Relaxed structures: Ba5RhAu2

One point defect at a time was put into Ba5RhAu2: Rh vacancy; Ba vacancy (next to 2 Rh); Au vacancy. The perfect cell has 32 atoms. Its lattice was held, and the atoms relaxed.

A neutral Rh vacancy in Ba5RhAu2 (Pbam), 32-atom cell, relaxed in r2SCAN:
{"group": "C2/m", "cell": {"a": 18.466, "b": 9.457, "c": 13.666, "beta": 90.0}, "sites": [["Au", "8j", 0.0211, 0.2479, 0.8252], ["Au", "8j", 0.2272, 0.2458, 0.3276], ["Ba", "2a", 0, 0, 0], ["Ba", "2b", 0, 0.5, 0], ["Ba", "4i", 0.0808, 0.5, 0.3073], ["Ba", "4i", 0.0845, 0, 0.3009], ["Ba", "4i", 0.1697, 0, 0.8073], ["Ba", "4i", 0.1713, 0.5, 0.8113], ["Ba", "4i", 0.249, 0.5, 0.4976], ["Ba", "8j", 0.0863, 0.2592, 0.5906], ["Ba", "8j", 0.1661, 0.2522, 0.0853], ["Rh", "2d", 0, 0.5, 0.5], ["Rh", "4i", 0.249, 0, 0.0006]]}

A neutral Rh vacancy in Ba5RhAu2 (Pbam), 32-atom cell, relaxed in PBEsol:
{"group": "C2/m", "cell": {"a": 18.037, "b": 9.272, "c": 13.381, "beta": 90.0}, "sites": [["Au", "8j", 0.0245, 0.2477, 0.825], ["Au", "8j", 0.2242, 0.2453, 0.3277], ["Ba", "2a", 0, 0, 0], ["Ba", "2b", 0, 0.5, 0], ["Ba", "4i", 0.0795, 0.5, 0.305], ["Ba", "4i", 0.0824, 0, 0.3006], ["Ba", "4i", 0.1714, 0, 0.8051], ["Ba", "4i", 0.1721, 0.5, 0.8086], ["Ba", "4i", 0.2482, 0.5, 0.4975], ["Ba", "8j", 0.0883, 0.2575, 0.5878], ["Ba", "8j", 0.1636, 0.2512, 0.0833], ["Rh", "2d", 0, 0.5, 0.5], ["Rh", "4i", 0.2496, 0, 0]]}

A neutral Ba vacancy (next to 2 Rh) in Ba5RhAu2 (Pbam), 32-atom cell, relaxed in r2SCAN:
31
Lattice="0 0 9.4567 9.2331 0 4.7283 0 13.6656 0" pbc="T T T"
Ba 3.019 1.089 2.364
Au 4.231 4.35 2.364
Au 0.396 11.525 2.364
Ba 4.219 6.91 4.532
Ba 3.093 10.959 4.626
Ba 9.149 0.058 4.743
Rh 4.572 13.615 4.727
Ba 6.009 2.681 4.776
Ba 1.422 4.146 4.77
Rh 0.328 6.808 4.812
Ba 7.96 9.405 4.804
Ba 2.997 1.043 7.092
Au 8.727 2.47 7.092
Au 4.103 4.543 7.092
Ba 7.858 5.94 7.092
Ba 1.62 7.992 7.092
Au 5.105 9.015 7.092
Au 0.454 11.341 7.092
Ba 6.084 12.369 7.092
Ba 9.149 0.058 9.442
Ba 6.009 2.681 9.409
Ba 1.422 4.146 9.415
Rh 0.328 6.808 9.373
Ba 7.96 9.405 9.381
Rh 4.572 13.615 9.458
Ba 3.093 10.959 9.559
Ba 4.219 6.91 9.653
Au 8.687 2.376 11.821
Ba 7.708 5.823 11.821
Au 5.428 9.147 11.821
Ba 6.207 12.485 11.821

A neutral Ba vacancy (next to 2 Rh) in Ba5RhAu2 (Pbam), 32-atom cell, relaxed in PBEsol:
31
Lattice="0 0 9.2716 9.0186 0 4.6358 0 13.3812 0" pbc="T T T"
Ba 2.906 1.032 2.318
Au 4.08 4.233 2.318
Au 0.463 11.29 2.318
Ba 4.092 6.759 4.418
Ba 3.056 10.705 4.543
Ba 8.941 0.05 4.638
Rh 4.478 13.333 4.636
Ba 5.86 2.645 4.675
Ba 1.372 4.028 4.668
Rh 0.321 6.681 4.691
Ba 7.787 9.234 4.717
Ba 2.9 1.013 6.954
Au 8.476 2.4 6.954
Au 3.971 4.473 6.954
Ba 7.599 5.823 6.954
Ba 1.624 7.814 6.954
Au 5.025 8.813 6.954
Au 0.496 11.1 6.954
Ba 6.001 12.149 6.954
Ba 5.86 2.645 9.233
Ba 1.372 4.028 9.24
Rh 0.321 6.681 9.216
Ba 7.787 9.234 9.191
Ba 8.941 0.05 9.269
Rh 4.478 13.333 9.271
Ba 3.056 10.705 9.364
Ba 4.092 6.759 9.489
Au 8.443 2.333 11.589
Ba 7.509 5.741 11.589
Au 5.329 8.962 11.589
Ba 6.099 12.244 11.589

A neutral Au vacancy in Ba5RhAu2 (Pbam), 32-atom cell, relaxed in r2SCAN:
31
Lattice="0 0 9.4567 9.2331 0 4.7283 0 13.6656 0" pbc="T T T"
Ba 3.047 1.239 2.364
Au 4.147 4.509 2.364
Ba 1.583 7.936 2.364
Rh 4.566 0.008 4.743
Ba 6.102 2.624 4.716
Ba 1.456 4.216 4.733
Ba 4.622 6.817 4.743
Rh 9.205 6.827 4.729
Ba 7.698 9.426 4.66
Ba 0.054 0.018 4.835
Ba 3.226 11.025 4.815
Ba 3.092 1.251 7.092
Au 8.784 2.246 7.092
Au 4.207 4.487 7.092
Ba 7.665 5.66 7.092
Ba 1.548 7.987 7.092
Au 5.114 9.202 7.092
Au 0.388 11.252 7.092
Ba 6.224 12.612 7.092
Ba 0.054 0.018 9.35
Rh 4.566 0.008 9.442
Ba 4.622 6.817 9.442
Ba 3.226 11.025 9.37
Ba 6.102 2.624 9.469
Ba 1.456 4.216 9.452
Rh 9.205 6.827 9.456
Ba 7.698 9.426 9.525
Au 8.811 2.359 11.821
Ba 7.655 5.641 11.821
Au 4.999 9.191 11.821
Ba 6.124 12.511 11.821

A neutral Au vacancy in Ba5RhAu2 (Pbam), 32-atom cell, relaxed in PBEsol:
31
Lattice="0 0 9.2716 9.0186 0 4.6358 0 13.3812 0" pbc="T T T"
Ba 2.95 1.209 2.318
Au 3.987 4.432 2.318
Ba 1.595 7.721 2.318
Ba 5.944 2.599 4.63
Ba 1.4 4.099 4.644
Rh 8.987 6.688 4.636
Ba 7.546 9.263 4.568
Ba 0.058 0.009 4.726
Rh 4.463 0.008 4.651
Ba 4.526 6.679 4.656
Ba 3.17 10.763 4.713
Ba 2.971 1.19 6.954
Au 8.536 2.205 6.954
Au 4.044 4.393 6.954
Ba 7.445 5.571 6.954
Ba 1.558 7.784 6.954
Au 5.049 9.015 6.954
Au 0.448 11.018 6.954
Ba 6.11 12.37 6.954
Ba 0.058 0.009 9.182
Ba 3.17 10.763 9.194
Rh 4.463 0.008 9.257
Ba 5.944 2.599 9.277
Ba 1.4 4.099 9.263
Ba 4.526 6.679 9.252
Rh 8.987 6.688 9.271
Ba 7.546 9.263 9.339
Au 8.541 2.295 11.589
Ba 7.428 5.556 11.589
Au 4.942 8.999 11.589
Ba 6.033 12.288 11.589
